Relaxed point defects in Zn5Te4S (R3m)

Each is one defect in a periodic cell, named by the atoms that it adds and removes. Nearby atoms may have rearranged, and its site needn't be the most stable one. Unless it was free, the lattice is the bulk crystal's, which may come from another functional.

One S vacancy (S6Te28Zn35, charge +2), relaxed in r2SCAN:
69
Lattice="-8.4626 -7.3288 0 2.1156 -10.9932 0 -2.1156 1.2215 17.2316" pbc="T T T"
S -0.036 -4.978 0.55
S -6.414 -15.805 0.556
S -4.227 -12.379 0.57
S -0.152 -12.125 0.569
S -2.027 -8.532 0.555
S -4.094 -4.795 0.573
Zn -6.406 -15.871 2.902
Zn -4.247 -12.294 2.924
Zn -0.05 -12.151 2.921
Zn -2.072 -8.495 2.904
Zn -4.142 -4.867 2.93
Zn 0.039 -4.932 2.896
Zn -6.332 -8.553 3.558
Te -4.162 -9.82 3.812
Te -6.343 -6.03 3.798
Te -0.069 -2.466 3.794
Te -6.354 -13.45 3.877
Te -2.118 -13.436 3.862
Te -0.015 -9.755 3.883
Te -2.088 -6.098 3.879
Zn -6.344 -13.429 6.528
Zn -2.114 -13.44 6.509
Zn -8.483 -9.784 6.482
Zn -4.2 -9.79 6.504
Zn 0.006 -9.77 6.533
Zn -6.342 -6.083 6.485
Zn -2.102 -6.111 6.535
Te -4.238 -14.652 7.415
Te -6.353 -10.978 7.394
Te -2.107 -11.006 7.419
Te -8.456 -7.336 7.393
Te -4.242 -7.334 7.389
Te 0.004 -7.33 7.425
Te -2.125 -3.664 7.417
Zn -4.241 -14.663 10.045
Zn -6.338 -10.983 10.038
Zn -2.101 -11.001 10.048
Zn -8.46 -7.328 10.034
Zn -4.243 -7.334 10.034
Zn 0.007 -7.335 10.048
Zn -2.111 -3.657 10.046
Te -2.127 -8.552 10.949
Te -4.239 -4.886 10.949
Te -6.357 -15.89 10.984
Te -8.463 -12.215 10.95
Te -4.234 -12.218 10.951
Te -6.365 -8.545 10.977
Te -2.108 -1.22 10.984
Zn -6.351 -15.848 13.601
Zn -8.485 -12.186 13.557
Zn -4.238 -12.218 13.562
Zn -6.319 -8.561 13.592
Zn -2.096 -8.544 13.554
Zn -4.239 -4.913 13.555
Zn -2.14 -1.233 13.601
Te -6.368 -13.423 14.504
Te -4.228 -9.775 14.501
Te -2.123 -6.109 14.511
Te -4.248 -2.454 14.497
Te 0.002 -9.78 14.554
Te -8.466 -9.748 14.554
Te -6.373 -6.115 14.552
Zn -8.472 -10.617 16.98
Zn -0.726 -9.338 16.986
Zn -5.614 -5.689 16.981
Zn -6.252 -13.484 17.093
Zn -4.327 -9.813 17.094
Zn -4.231 -2.333 17.09
Zn -2.118 -6.11 17.153

One S vacancy (S6Te28Zn35, charge -2), relaxed in r2SCAN:
69
Lattice="-8.4626 -7.3288 0 2.1156 -10.9932 0 -2.1156 1.2215 17.2316" pbc="T T T"
Zn -2.112 -11.028 0.029
Zn -0.068 -7.362 0.015
Zn -6.583 -10.89 0.341
Zn -4.331 -7.296 0.326
S -6.416 -15.776 0.582
S -4.078 -12.278 0.591
S -0.054 -12.176 0.603
S -1.977 -8.662 0.575
S -0.174 -5.014 0.604
S -4.14 -4.774 0.608
Zn -5.721 -8.919 1.443
Zn -6.275 -15.896 2.944
Zn -4.137 -12.214 2.919
Zn -2.082 -8.615 2.901
Zn -0.052 -4.835 2.949
Zn -4.275 -4.898 2.958
Zn -2.022 -1.252 2.979
Te -4.27 -9.755 3.734
Te -8.302 -9.713 3.745
Te -6.338 -6.276 3.696
Te -6.336 -13.419 3.799
Te -2.061 -13.449 3.893
Te 0.037 -9.778 3.884
Te -2.132 -6.145 3.859
Zn -8.488 -9.769 6.33
Zn -6.371 -6.097 6.283
Zn -6.337 -13.422 6.416
Zn -4.251 -9.766 6.37
Zn -2.108 -13.439 6.497
Zn 0.022 -9.782 6.49
Zn -2.131 -6.121 6.47
Te -4.251 -14.676 7.378
Te -6.372 -10.982 7.379
Te -2.139 -10.978 7.399
Te -8.446 -7.344 7.402
Te -4.281 -7.327 7.376
Te 0.005 -7.322 7.41
Te -2.108 -3.665 7.418
Zn -4.251 -14.681 10.015
Zn -6.344 -10.979 10.018
Zn -2.119 -10.993 10.035
Zn -8.448 -7.341 10.033
Zn -4.259 -7.329 10.013
Zn 0.015 -7.326 10.041
Zn -2.105 -3.656 10.045
Te -6.359 -15.895 11.018
Te -8.459 -12.212 10.992
Te -4.243 -12.229 10.963
Te -6.356 -8.554 11.029
Te -2.133 -8.539 10.959
Te -4.243 -4.883 10.967
Te -2.121 -1.211 11.004
Zn -4.25 -12.196 13.619
Zn -8.489 -12.146 13.647
Zn -2.13 -8.529 13.602
Zn -4.284 -4.909 13.627
Zn -6.401 -8.523 13.703
Zn -8.404 -4.893 13.688
Zn -2.078 -1.259 13.671
Te -6.374 -13.422 14.546
Te -2.138 -6.091 14.542
Te -4.252 -2.438 14.54
Te -4.244 -9.758 14.556
Te -0.018 -9.764 14.582
Te -8.481 -9.771 14.705
Te -6.346 -6.102 14.697
Zn -0.698 -9.323 17.093
Zn -6.047 -13.297 17.172
Zn -4.22 -2.52 17.205

One S vacancy (S6Te28Zn35, charge +1, atomic moments summing to 0.5 μB), relaxed in r2SCAN:
69
Lattice="-8.4626 -7.3288 0 2.1156 -10.9932 0 -2.1156 1.2215 17.2316" pbc="T T T"
S -2.022 -8.495 0.547
S -6.461 -15.822 0.553
S -4.175 -12.338 0.554
S -0.148 -12.188 0.563
S 0.005 -4.984 0.552
S -4.152 -4.79 0.556
Zn -6.411 -15.872 2.883
Zn -4.24 -12.288 2.882
Zn -0.059 -12.162 2.892
Zn -2.07 -8.486 2.881
Zn -4.155 -4.867 2.886
Zn 0.045 -4.933 2.883
Zn -6.336 -8.553 3.557
Te -4.163 -9.815 3.797
Te -6.345 -6.03 3.798
Te -0.073 -2.466 3.798
Te -6.345 -13.449 3.87
Te -2.125 -13.442 3.859
Te -0.018 -9.763 3.872
Te -2.096 -6.09 3.867
Zn -6.342 -13.428 6.511
Zn -2.113 -13.438 6.491
Zn -8.484 -9.783 6.474
Zn -4.199 -9.787 6.475
Zn 0.005 -9.77 6.511
Zn -6.346 -6.082 6.472
Zn -2.104 -6.107 6.513
Te -4.236 -14.652 7.412
Te -6.351 -10.975 7.386
Te -2.11 -11.002 7.416
Te -8.458 -7.335 7.394
Te -4.244 -7.333 7.382
Te 0.002 -7.329 7.413
Te -2.127 -3.663 7.416
Zn -4.243 -14.664 10.043
Zn -6.336 -10.982 10.034
Zn -2.101 -11.003 10.048
Zn -8.459 -7.331 10.04
Zn -4.243 -7.336 10.031
Zn 0.009 -7.336 10.041
Zn -2.108 -3.655 10.047
Te -8.459 -12.217 10.942
Te -4.234 -12.218 10.946
Te -2.125 -8.552 10.944
Te -4.238 -4.885 10.94
Te -6.358 -15.889 10.988
Te -6.359 -8.548 10.986
Te -2.11 -1.221 10.992
Zn -6.349 -15.846 13.624
Zn -8.464 -12.201 13.559
Zn -4.234 -12.218 13.572
Zn -6.31 -8.572 13.624
Zn -2.103 -8.551 13.56
Zn -4.242 -4.902 13.557
Zn -2.149 -1.24 13.629
Te -6.359 -13.423 14.522
Te -4.217 -9.782 14.527
Te -2.123 -6.106 14.495
Te -4.255 -2.461 14.52
Te -8.466 -9.761 14.557
Te -0.003 -9.781 14.563
Te -6.368 -6.117 14.553
Zn -8.432 -10.622 17.012
Zn -0.799 -9.343 17.002
Zn -5.581 -5.638 16.986
Zn -6.298 -13.484 17.164
Zn -4.295 -9.774 17.167
Zn -2.127 -6.092 17.157
Zn -4.214 -2.388 17.161

One S vacancy (S6Te28Zn35, charge -1, atomic moments summing to 0.6 μB), relaxed in r2SCAN:
69
Lattice="-8.4626 -7.3288 0 2.1156 -10.9932 0 -2.1156 1.2215 17.2316" pbc="T T T"
Zn -2.136 -10.955 0
Zn -0.144 -7.297 0.003
Zn -6.304 -10.78 0.267
Zn -4.353 -7.604 0.259
S -6.634 -15.823 0.554
S -4.09 -12.185 0.608
S -0.138 -12.196 0.597
S -2.096 -8.617 0.614
S -0.093 -4.945 0.56
S -4.107 -4.793 0.601
Zn -5.944 -8.811 1.928
Zn -6.328 -15.936 2.857
Zn -4.236 -4.902 2.938
Zn -0.007 -4.88 2.888
Zn -4.123 -12.24 2.956
Zn -2.07 -8.613 2.955
Zn -2.035 -1.248 2.951
Te -6.333 -6.298 3.599
Te -8.279 -9.73 3.667
Te -6.314 -13.469 3.78
Te -4.231 -9.792 3.825
Te -2.045 -13.473 3.907
Te 0.036 -9.801 3.913
Te -2.1 -6.136 3.856
Zn -8.423 -9.77 6.31
Zn -6.351 -6.161 6.252
Zn -6.321 -13.453 6.405
Zn -2.089 -13.464 6.528
Zn -4.243 -9.778 6.457
Zn 0.016 -9.788 6.528
Zn -2.099 -6.122 6.476
Te -4.237 -14.724 7.341
Te -6.364 -11.016 7.387
Te -2.129 -11.002 7.417
Te -8.435 -7.357 7.383
Te -4.257 -7.323 7.371
Te 0.023 -7.325 7.428
Te -2.061 -3.666 7.404
Zn -4.252 -14.689 9.986
Zn -6.368 -10.986 10.032
Zn -2.108 -10.996 10.045
Zn -8.451 -7.333 10.031
Zn -4.262 -7.312 10.012
Zn -2.099 -3.657 10.047
Zn 0.022 -7.311 10.066
Te -4.248 -12.231 10.93
Te -2.136 -8.533 10.939
Te -6.352 -15.891 11.025
Te -8.468 -12.202 11.04
Te -6.36 -8.55 11.015
Te -4.253 -4.874 10.969
Te -2.112 -1.213 11.005
Zn -4.254 -12.19 13.567
Zn -2.143 -8.518 13.568
Zn -4.303 -4.896 13.628
Zn -8.514 -12.133 13.707
Zn -6.402 -8.518 13.676
Zn -8.44 -4.886 13.7
Zn -2.103 -1.232 13.662
Te -4.255 -9.751 14.535
Te -2.176 -6.087 14.541
Te -4.266 -2.429 14.522
Te -6.371 -13.4 14.563
Te -0.047 -9.752 14.571
Te -8.488 -9.724 14.73
Te -6.385 -6.112 14.719
Zn -5.738 -13.108 17.089
Zn -0.837 -9.341 17.051
Zn -4.187 -2.56 17.18

One Te vacancy (S7Te27Zn35, charge +2), relaxed in r2SCAN:
69
Lattice="-8.4626 -7.3288 0 2.1156 -10.9932 0 -2.1156 1.2215 17.2316" pbc="T T T"
S -4.229 -12.216 0.496
S 0.011 -12.226 0.526
S -6.353 -8.552 0.493
S -2.128 -8.552 0.497
S -4.246 -4.872 0.521
S -0.012 -4.894 0.519
S -6.356 -15.885 0.553
Zn -4.24 -12.723 2.676
Zn -6.76 -8.284 2.678
Zn -1.679 -8.291 2.678
Zn 0.015 -12.245 2.822
Zn -4.23 -4.858 2.822
Zn -0.007 -4.877 2.818
Zn -6.359 -15.895 2.878
Te -2.147 -6.077 3.846
Te -6.389 -13.428 3.85
Te -2.096 -13.417 3.859
Te -0.019 -9.826 3.851
Te -6.321 -6.078 3.862
Te 0.02 -2.46 3.853
Zn -6.305 -13.461 6.494
Zn -2.133 -13.471 6.512
Zn -8.477 -9.728 6.508
Zn 0.019 -9.73 6.495
Zn -6.383 -6.125 6.512
Zn -2.063 -6.106 6.493
Zn -4.223 -9.771 7.138
Te -4.232 -14.677 7.42
Te -6.409 -11.021 7.426
Te -2.058 -11.026 7.434
Te -8.485 -7.319 7.433
Te -4.226 -7.26 7.427
Te 0.018 -7.316 7.414
Te -2.118 -3.667 7.394
Zn -2.11 -3.667 10.044
Zn -4.23 -14.658 10.071
Zn -6.362 -11.007 10.104
Zn -2.077 -11.012 10.106
Zn -8.458 -7.331 10.087
Zn -4.226 -7.303 10.1
Zn 0.009 -7.335 10.069
Te -6.349 -15.882 10.972
Te -8.484 -12.225 10.981
Te -4.23 -12.214 10.968
Te -6.346 -8.551 10.979
Te -2.119 -8.554 10.96
Te -4.232 -4.866 10.985
Te -2.097 -1.244 10.997
Zn -6.336 -15.891 13.599
Zn -8.465 -12.213 13.609
Zn -4.223 -12.214 13.604
Zn -2.126 -8.557 13.59
Zn -6.34 -8.549 13.615
Zn -4.242 -4.883 13.615
Zn -2.108 -1.236 13.623
Te -6.354 -13.444 14.493
Te -8.457 -9.777 14.533
Te -4.239 -9.775 14.53
Te -0.011 -9.771 14.488
Te -6.352 -6.113 14.537
Te -2.125 -6.113 14.498
Te -4.239 -2.446 14.524
Zn -6.358 -13.476 17.09
Zn -8.51 -9.792 17.144
Zn -4.184 -9.815 17.146
Zn -0.03 -9.746 17.088
Zn -2.072 -6.093 17.094
Zn -4.237 -2.448 17.136
Zn -6.331 -6.055 17.151

One Te vacancy (S7Te27Zn35, charge -2), relaxed in r2SCAN:
69
Lattice="-8.4626 -7.3288 0 2.1156 -10.9932 0 -2.1156 1.2215 17.2316" pbc="T T T"
S -6.429 -15.93 0.523
S -4.499 -12.361 0.531
S 0.159 -12.206 0.521
S -6.279 -8.571 0.53
S -4.231 -4.879 0.496
S -2.025 -8.382 0.554
S -0.078 -4.821 0.556
Zn -6.378 -15.878 2.837
Zn -4.317 -12.259 2.802
Zn -0.01 -12.195 2.825
Zn -6.343 -8.551 2.836
Zn -4.24 -4.885 2.808
Zn -2.102 -8.531 2.859
Zn -0.049 -4.873 2.885
Te -2.154 -13.422 3.77
Te -4.234 -9.795 3.776
Te -0.022 -9.775 3.847
Te -6.368 -6.101 3.81
Te -0.019 -2.426 3.833
Te -6.423 -13.456 3.866
Te -2.162 -6.099 3.87
Zn -2.132 -13.421 6.421
Zn -4.228 -9.778 6.412
Zn -6.414 -13.479 6.499
Zn -8.483 -9.775 6.464
Zn -0.019 -9.776 6.483
Zn -6.352 -6.122 6.461
Zn -2.131 -6.116 6.507
Te -4.252 -14.66 7.382
Te -6.364 -11.006 7.353
Te -2.142 -10.991 7.432
Te -4.253 -7.354 7.437
Te -8.478 -7.338 7.42
Te -2.151 -3.658 7.415
Te -0.057 -7.362 7.516
Zn -4.237 -14.657 10.042
Zn -6.327 -10.996 9.989
Zn -2.163 -10.948 10.119
Zn -8.44 -7.373 10.088
Zn -4.227 -7.391 10.119
Zn -2.132 -3.667 10.086
Zn -0.097 -7.398 10.224
Te -6.347 -15.911 10.984
Te -8.465 -12.222 10.969
Te -4.271 -12.229 10.99
Te -6.349 -8.608 11.037
Te -4.26 -4.896 10.998
Te -2.139 -1.215 10.992
Te -2.212 -8.591 11.278
Zn -8.409 -12.234 13.642
Zn -8.29 -5.029 13.641
Zn -4.522 -11.542 13.689
Zn -5.7 -9.37 13.68
Zn -4.356 -4.728 13.696
Zn -2.071 -1.22 13.675
Zn -2.482 -8.649 14.239
Te -6.273 -13.505 14.498
Te -8.356 -9.764 14.511
Te 0.043 -9.725 14.506
Te -6.206 -6.427 14.482
Te -2.158 -5.954 14.511
Te -4.41 -2.17 14.46
Zn -3.27 -9.197 16.451
Zn -6.627 -13.399 17.101
Zn -8.517 -9.896 17.14
Zn -10.438 -6.25 17.132
Zn -6.247 -6.016 17.084
Zn -2.153 -5.968 17.143
Zn -4.257 -2.408 17.088

One Te vacancy (S7Te27Zn35, charge -1, atomic moments summing to 0.6 μB), relaxed in r2SCAN:
69
Lattice="-8.4626 -7.3288 0 2.1156 -10.9932 0 -2.1156 1.2215 17.2316" pbc="T T T"
S -6.42 -15.918 0.547
S -4.476 -12.336 0.536
S 0.138 -12.153 0.491
S -6.287 -8.563 0.546
S -1.985 -8.445 0.501
S -4.218 -4.898 0.496
S -0.062 -4.819 0.55
Zn -4.309 -12.261 2.813
Zn -0.028 -12.181 2.826
Zn -2.09 -8.574 2.833
Zn -4.226 -4.896 2.816
Zn -6.361 -15.878 2.875
Zn -6.334 -8.546 2.866
Zn -0.03 -4.879 2.89
Te -2.152 -13.431 3.77
Te -4.226 -9.802 3.781
Te -6.352 -6.097 3.828
Te -2.145 -6.13 3.835
Te -0.028 -2.422 3.809
Te -6.411 -13.453 3.884
Te -0.012 -9.777 3.861
Zn -2.132 -13.427 6.423
Zn -8.492 -9.767 6.449
Zn -4.228 -9.777 6.423
Zn -6.403 -13.473 6.52
Zn -0.013 -9.782 6.506
Zn -6.348 -6.116 6.475
Zn -2.126 -6.13 6.478
Te -4.247 -14.654 7.408
Te -6.373 -10.996 7.357
Te -2.143 -10.998 7.438
Te -4.248 -7.352 7.44
Te -8.468 -7.341 7.437
Te -2.149 -3.67 7.391
Te -0.054 -7.362 7.508
Zn -6.347 -11 9.985
Zn -2.138 -3.684 10.045
Zn -4.242 -14.647 10.059
Zn -2.158 -10.964 10.11
Zn -8.446 -7.377 10.101
Zn -4.238 -7.384 10.111
Zn -0.09 -7.388 10.189
Te -6.357 -15.907 10.985
Te -8.48 -12.227 10.967
Te -4.279 -12.196 11.028
Te -4.263 -4.892 10.995
Te -2.139 -1.237 10.975
Te -6.341 -8.62 11.055
Te -2.208 -8.592 11.251
Zn -8.44 -12.261 13.626
Zn -8.355 -4.983 13.627
Zn -2.054 -1.225 13.63
Zn -4.454 -11.552 13.706
Zn -5.755 -9.198 13.717
Zn -4.363 -4.749 13.673
Zn -2.521 -8.703 14.065
Te -6.265 -13.451 14.518
Te -8.342 -9.785 14.515
Te -0.011 -9.74 14.52
Te -6.258 -6.398 14.488
Te -2.189 -6.024 14.52
Te -4.371 -2.198 14.47
Zn -3.27 -9.212 16.496
Zn -6.637 -13.372 17.132
Zn -6.268 -6.026 17.095
Zn -4.265 -2.443 17.094
Zn -8.499 -9.881 17.156
Zn -10.425 -6.209 17.155
Zn -2.121 -5.959 17.157

One Zn vacancy (S7Te28Zn34, charge -2), loosely relaxed in r2SCAN:
69
Lattice="-8.4626 -7.3288 0 2.1156 -10.9932 0 -2.1156 1.2215 17.2316" pbc="T T T"
S -6.343 -15.877 0.541
S -4.237 -12.226 0.535
S 0.017 -12.228 0.548
S -6.369 -8.54 0.528
S -2.105 -8.54 0.53
S -4.228 -4.859 0.543
S -0.029 -4.901 0.548
Zn -4.222 -12.212 2.843
Zn -6.343 -8.546 2.835
Zn -2.112 -8.546 2.836
Zn -6.34 -15.876 2.857
Zn 0.008 -12.212 2.864
Zn -4.229 -4.881 2.861
Zn 0.004 -4.883 2.864
Te -6.346 -13.433 3.825
Te -2.119 -13.432 3.832
Te -4.234 -9.767 3.819
Te -0.006 -9.766 3.826
Te -6.35 -6.106 3.825
Te -2.122 -6.107 3.829
Te 0.003 -2.44 3.829
Zn -6.343 -13.432 6.465
Zn -2.108 -13.43 6.473
Zn -8.452 -9.769 6.469
Zn -4.233 -9.764 6.465
Zn 0.003 -9.767 6.468
Zn -6.34 -6.109 6.468
Zn -2.112 -6.101 6.47
Te -4.235 -14.654 7.416
Te -6.35 -10.994 7.411
Te -2.122 -10.986 7.419
Te -8.467 -7.326 7.405
Te -4.233 -7.324 7.411
Te -0.004 -7.323 7.423
Te -2.118 -3.659 7.423
Zn -4.223 -14.65 10.092
Zn -2.107 -10.991 10.094
Zn -6.341 -10.894 10.084
Zn -8.37 -7.378 10.078
Zn -4.307 -7.378 10.083
Zn 0.004 -7.326 10.099
Zn -2.115 -3.66 10.099
Te -6.349 -15.895 10.992
Te -8.454 -12.204 10.998
Te -4.245 -12.203 10.999
Te -2.131 -8.542 10.998
Te -4.235 -4.9 10.996
Te -2.102 -1.211 11.001
Te -6.348 -8.549 11.122
Zn -8.481 -12.13 13.686
Zn -4.212 -12.111 13.69
Zn -2.187 -8.612 13.688
Zn -8.368 -4.911 13.683
Zn -4.33 -4.92 13.683
Zn -2.03 -1.274 13.691
Te -6.35 -13.433 14.521
Te -0.003 -9.766 14.517
Te -8.311 -9.693 14.476
Te -4.393 -9.678 14.467
Te -6.358 -6.292 14.468
Te -2.131 -6.105 14.52
Te -4.234 -2.438 14.519
Zn -8.496 -9.79 17.039
Zn -4.201 -9.793 17.026
Zn -6.338 -6.066 17.032
Zn -6.327 -13.412 17.145
Zn -2.134 -6.116 17.145
Zn -4.227 -2.439 17.143
Zn -2.102 1.206 17.14

One Zn vacancy (S7Te28Zn34, charge -1, atomic moments summing to 0.7 μB), loosely relaxed in r2SCAN:
69
Lattice="-8.4626 -7.3288 0 2.1156 -10.9932 0 -2.1156 1.2215 17.2316" pbc="T T T"
S -6.346 -15.878 0.55
S -4.235 -12.238 0.549
S -6.371 -8.535 0.539
S -4.225 -4.866 0.548
S 0.006 -12.217 0.553
S -2.097 -8.544 0.555
S -0.03 -4.897 0.552
Zn -6.338 -15.876 2.874
Zn -4.223 -12.215 2.866
Zn 0.002 -12.209 2.881
Zn -6.344 -8.545 2.854
Zn -2.113 -8.548 2.871
Zn -4.226 -4.886 2.875
Zn 0.005 -4.882 2.877
Te -6.347 -13.432 3.833
Te -2.119 -13.436 3.837
Te -4.237 -9.769 3.827
Te -0.004 -9.766 3.837
Te -6.348 -6.106 3.832
Te -2.119 -6.106 3.837
Te -0.001 -2.439 3.831
Zn -6.342 -13.43 6.468
Zn -2.109 -13.432 6.473
Zn -8.455 -9.769 6.467
Zn -4.235 -9.763 6.467
Zn 0.005 -9.769 6.473
Zn -6.338 -6.108 6.469
Zn -2.114 -6.1 6.473
Te -4.234 -14.653 7.41
Te -6.351 -10.99 7.406
Te -2.121 -10.987 7.41
Te -8.461 -7.327 7.402
Te -4.232 -7.324 7.409
Te -0.002 -7.324 7.413
Te -2.117 -3.659 7.417
Zn -8.357 -7.39 10.047
Zn -4.229 -14.65 10.062
Zn -2.099 -10.986 10.06
Zn -6.352 -10.884 10.053
Zn -4.323 -7.364 10.056
Zn 0.007 -7.324 10.064
Zn -2.108 -3.665 10.069
Te -6.344 -15.907 10.974
Te -8.446 -12.208 10.99
Te -4.24 -12.191 10.972
Te -2.129 -8.535 10.975
Te -4.234 -4.887 10.987
Te -2.09 -1.214 10.981
Te -6.334 -8.55 11.143
Zn -4.258 -12.133 13.627
Zn -2.192 -8.553 13.63
Zn -8.399 -4.953 13.626
Zn -2.025 -1.28 13.636
Zn -8.478 -12.139 13.659
Zn -4.342 -4.893 13.652
Te -6.346 -13.472 14.516
Te -0.026 -9.782 14.516
Te -8.297 -9.706 14.503
Te -4.37 -9.679 14.505
Te -6.336 -6.299 14.502
Te -2.137 -6.078 14.523
Te -4.238 -2.405 14.519
Zn -8.499 -9.795 17.09
Zn -4.21 -9.786 17.11
Zn -6.324 -6.071 17.097
Zn -6.329 -13.419 17.159
Zn -10.557 -6.117 17.157
Zn -2.131 -6.118 17.161
Zn -4.227 -2.438 17.163

One interstitial S atom (S8Te28Zn35, charge -2), relaxed in r2SCAN:
71
Lattice="-8.4626 -7.3288 0 2.1156 -10.9932 0 -2.1156 1.2215 17.2316" pbc="T T T"
Zn -2.575 -10.886 0.005
Zn 0.177 -7.795 0.007
S 0.012 -2.483 0.294
S -6.159 -16.126 0.544
S -4.52 -12.26 0.535
S -2.126 -8.532 0.519
S -4.113 -4.617 0.549
S -0.612 -11.866 0.602
S -5.767 -8.16 0.605
S 0.051 -5.616 0.614
Zn -0.076 -12.165 2.799
Zn -6.26 -8.488 2.807
Zn -2.111 -8.543 2.838
Zn 0.027 -4.991 2.809
Zn -6.285 -15.922 2.856
Zn -4.289 -12.231 2.85
Zn -4.202 -4.817 2.866
Te 0.001 -2.447 3.669
Te -4.217 -9.789 3.833
Te 0.012 -9.742 3.826
Te -2.136 -6.104 3.839
Te -6.344 -13.487 3.876
Te -2.154 -13.396 3.867
Te -6.298 -6.082 3.876
Zn -8.459 -9.762 6.277
Zn -4.222 -9.786 6.447
Zn 0.015 -9.756 6.43
Zn -6.324 -13.448 6.475
Zn -2.125 -13.437 6.469
Zn -6.33 -6.088 6.475
Zn -2.125 -6.103 6.452
Te -6.376 -10.982 7.35
Te -8.464 -7.34 7.348
Te -4.227 -14.656 7.442
Te -2.107 -10.986 7.395
Te -4.232 -7.34 7.409
Te -0.008 -7.327 7.399
Te -2.099 -3.65 7.351
Zn -6.361 -10.97 9.981
Zn -2.105 -11.001 10.023
Zn -8.468 -7.341 9.977
Zn -4.228 -7.332 10.043
Zn 0 -7.349 10.028
Zn -2.096 -3.658 9.979
Zn -4.207 -14.652 10.062
Te -6.339 -15.894 10.928
Te -8.462 -12.227 10.921
Te -4.258 -12.191 10.932
Te -2.115 -1.231 10.948
Te -2.124 -8.569 10.967
Te -6.371 -8.538 10.961
Te -4.201 -4.88 10.963
Zn -6.326 -15.887 13.575
Zn -8.473 -12.247 13.566
Zn -4.246 -12.188 13.577
Zn -2.124 -8.581 13.623
Zn -6.363 -8.534 13.627
Zn -4.187 -4.885 13.626
Zn -2.109 -1.231 13.623
Te -6.353 -13.442 14.509
Te -8.475 -9.824 14.499
Te -4.285 -9.761 14.534
Te 0.027 -9.773 14.503
Te -2.095 -6.166 14.539
Te -6.317 -6.068 14.521
Te -4.265 -2.415 14.495
Zn -8.928 -10.209 17.12
Zn -10.013 -6.355 17.125
Zn -4.321 -1.815 17.124
Zn -6.34 -13.447 17.188
Zn -6.05 -5.742 17.223

One interstitial Te atom (S7Te29Zn35, charge -2), loosely relaxed in r2SCAN:
71
Lattice="-8.4626 -7.3288 0 2.1156 -10.9932 0 -2.1156 1.2215 17.2316" pbc="T T T"
Zn -6.847 -10.852 0.005
Zn -4.097 -7.865 0.001
Te -2.105 -13.502 0.327
S -6.37 -8.536 0.55
S -6.286 -15.639 0.592
S -4.939 -11.863 0.644
S 0.611 -11.733 0.649
S -1.923 -8.751 0.582
S -0.232 -4.995 0.57
S -4.094 -5.72 0.666
Zn -4.306 -12.169 2.826
Zn 0.069 -12.143 2.836
Zn -4.195 -4.946 2.827
Zn -6.345 -15.81 2.923
Zn -2.052 -8.565 2.909
Zn -6.34 -8.529 2.88
Zn -0.043 -4.912 2.898
Te -2.122 -13.416 3.809
Te 0.011 -2.457 3.847
Te -6.377 -13.398 3.914
Te -4.216 -9.737 3.851
Te 0.034 -9.747 3.936
Te -6.366 -6.08 3.852
Te -2.11 -6.136 3.932
Zn -2.12 -13.415 6.401
Zn -6.345 -13.433 6.511
Zn -8.451 -9.788 6.466
Zn -4.206 -9.747 6.465
Zn 0.007 -9.747 6.538
Zn -6.354 -6.092 6.471
Zn -2.08 -6.106 6.535
Te -4.224 -14.646 7.419
Te -6.328 -10.982 7.415
Te -2.123 -10.988 7.425
Te -8.457 -7.34 7.421
Te -4.241 -7.316 7.417
Te -2.132 -3.642 7.408
Te 0.017 -7.317 7.487
Zn -4.221 -14.646 10.042
Zn -6.325 -11.007 10.043
Zn -2.135 -10.996 10.045
Zn -4.247 -7.355 10.042
Zn -8.458 -7.333 10.048
Zn -2.125 -3.639 10.027
Zn 0.029 -7.325 10.103
Te -8.484 -12.188 10.943
Te -4.232 -4.909 10.933
Te -6.32 -15.886 10.99
Te -4.238 -12.223 11.015
Te -6.363 -8.575 10.985
Te -2.116 -8.548 10.951
Te -2.134 -1.203 10.973
Zn -6.329 -15.887 13.639
Zn -8.497 -12.183 13.57
Zn -6.358 -8.579 13.635
Zn -2.092 -8.551 13.582
Zn -4.238 -4.947 13.564
Zn -2.128 -1.211 13.62
Zn -4.236 -12.235 13.712
Te -6.432 -13.421 14.502
Te -8.523 -9.761 14.545
Te -4.195 -9.749 14.511
Te 0.016 -9.747 14.538
Te -6.339 -6.165 14.548
Te -2.12 -6.119 14.532
Te -4.221 -2.53 14.491
Zn -3.587 -9.786 17.149
Zn -4.528 -3.118 17.112
Zn -8.119 -16.738 17.216
Zn -6.722 -12.837 17.151
Zn -2.113 -6.148 17.202
